Crystal record: Zn3PAs (P-6m2)

The formula and the starting structure were drawn at random, so another structure may well be more stable.

How was it computed?
We optimised the atoms and lattice with plane-wave PBEsol in VASP, keeping the symmetry. For comparison we relaxed it with the machine-learned potential SevenNet-l3i5.

Computing times, on virtual CPUs of a shared server
Method | k-points | One run
PBEsol (VASP) | 10×10×5 | 61 s on 1 CPU
SCAN (VASP) | 10×10×5 | 4 min on 2 CPUs
SevenNet-l3i5 | n/a | under 1 s on 1 CPU
One run is the wall time to compute the 5-atom cell from scratch, at fixed geometry with those k-points, plus any analysis of its bands, orbitals and charges, which differs between methods.

A machine-learned potential finds that this structure, once disturbed, distorts and gains at least 10 meV per atom. The formation energy's elemental references include orthorhombic P.

Where are the atoms?
The crystal is hexagonal (P-6m2). Its primitive cell in POSCAR format:
Zn3PAs
1.0
3.9839 0 0
-1.992 3.4502 0
0 0 7.0916
P Zn As
1 3 1
Direct
0 0 0.5
0.6667 0.3333 0.5
0 0 0.1709
0 0 0.8291
0.6667 0.3333 0

What does the calculation predict?
Formation energy (eV/atom): PBEsol gives −0.078, SevenNet-l3i5 gives −0.157
Volume per atom (Å³): PBEsol gives 19.50, SevenNet-l3i5 gives 20.61
Bulk modulus (GPa): SevenNet-l3i5 gives 68

It has no band gap in PBEsol.

What is known of its stability?
At 0 K, SevenNet-l3i5 finds it unstable, with imaginary vibration at the zone centre (down to 41i cm⁻¹).